Relaxed structures: Pm-3m Ti3AlC(100) on Fm-3m NaBr(100)

1 cell of Ti3AlC(100) on 1 of NaBr(100), with [001] along [011]; the film is strained by +0.1% and +0.1% in the plane and +0.1% along its normal. The learned potential PET-MAD placed the film on the substrate, for up to three pairs of terminations. DFT then relaxed up to 6 Å on each side of the interface, with the rest of the substrate held and the rest of the film rigid, and the same atoms of each slab alone.

The interface (3 Al, 7 Br, 3 C, 7 Na and 9 Ti atoms), relaxed in r2SCAN+rVV10:
29
Lattice="4.165 0 0 0 4.165 0 0 0 44.8" pbc="T T F"
Br 2.084 2.077 6.885
Na 0.003 4.162 7.014
Na 2.091 2.085 9.875
Br 0 4.162 9.913
Na 0 0 12.845
Br 2.083 2.083 12.845
Br 0 0 15.79
Na 2.083 2.083 15.79
Na 0 0 18.736
Br 2.083 2.083 18.736
Na 2.077 2.082 21.671
Br 4.16 4.164 21.684
Br 2.071 2.079 24.622
Na 4.154 4.163 24.626
Ti 2.068 2.074 27.438
Al 4.15 4.157 27.681
C 2.067 2.075 29.51
Ti 4.15 2.074 29.547
Ti 2.067 4.157 29.547
Ti 2.068 2.074 31.602
Al 4.15 4.157 31.624
C 2.065 2.076 33.699
Ti 4.147 2.073 33.69
Ti 2.07 4.158 33.689
Ti 2.067 2.077 35.755
Al 4.15 4.16 35.783
Ti 4.151 2.076 37.679
Ti 2.067 4.157 37.679
C 2.068 2.076 37.967

The strained slab of Pm-3m Ti3AlC(100) alone (3 Al, 3 C and 9 Ti atoms), relaxed in r2SCAN+rVV10:
15
Lattice="4.165 0 0 0 4.165 0 0 0 24" pbc="T T F"
Ti 2.059 2.069 6.726
Al 4.141 4.152 6.829
C 2.058 2.069 8.774
Ti 4.141 2.069 8.77
Ti 2.059 4.152 8.77
Ti 2.06 2.069 10.849
Al 4.141 4.152 10.865
C 2.057 2.071 12.946
Ti 4.139 2.068 12.936
Ti 2.062 4.153 12.935
Ti 2.058 2.071 15.001
Al 4.142 4.155 15.03
Ti 4.142 2.071 16.926
Ti 2.059 4.152 16.926
C 2.06 2.071 17.213

The interface (3 Al, 7 Br, 3 C, 7 Na and 9 Ti atoms), relaxed in r2SCAN+rVV10:
29
Lattice="4.165 0 0 0 4.165 0 0 0 44.8" pbc="T T F"
Br 2.084 2.077 7.103
Na 0.003 4.162 7.232
Na 2.091 2.085 10.094
Br 0 4.162 10.131
Na 0 0 13.064
Br 2.083 2.083 13.064
Br 0 0 16.009
Na 2.083 2.083 16.009
Na 0 0 18.954
Br 2.083 2.083 18.954
Na 2.074 2.074 21.877
Br 4.157 4.157 21.859
Br 2.067 2.069 24.807
Na 4.147 4.151 24.778
C 4.137 4.149 27.322
Ti 4.135 2.067 27.691
Ti 2.054 4.149 27.691
Al 2.053 2.067 29.577
Ti 4.135 4.149 29.569
Ti 4.135 2.066 31.649
Ti 2.053 4.149 31.648
C 4.135 4.149 31.649
Al 2.05 2.068 33.731
Ti 4.137 4.147 33.739
Ti 4.138 2.065 35.803
Ti 2.049 4.145 35.804
C 4.132 4.147 35.813
Al 2.054 2.067 37.743
Ti 4.135 4.147 37.827

The strained slab of Pm-3m Ti3AlC(100) alone (3 Al, 3 C and 9 Ti atoms), relaxed in r2SCAN+rVV10:
15
Lattice="4.165 0 0 0 4.165 0 0 0 24" pbc="T T F"
C 4.126 4.145 6.722
Ti 4.126 2.062 7.008
Ti 2.044 4.145 7.007
Al 2.044 2.062 8.938
Ti 4.127 4.145 8.952
Ti 4.127 2.063 11.035
Ti 2.044 4.145 11.035
C 4.126 4.145 11.032
Al 2.042 2.064 13.116
Ti 4.129 4.144 13.123
Ti 4.13 2.061 15.188
Ti 2.041 4.142 15.189
C 4.124 4.144 15.198
Al 2.046 2.063 17.128
Ti 4.127 4.144 17.212
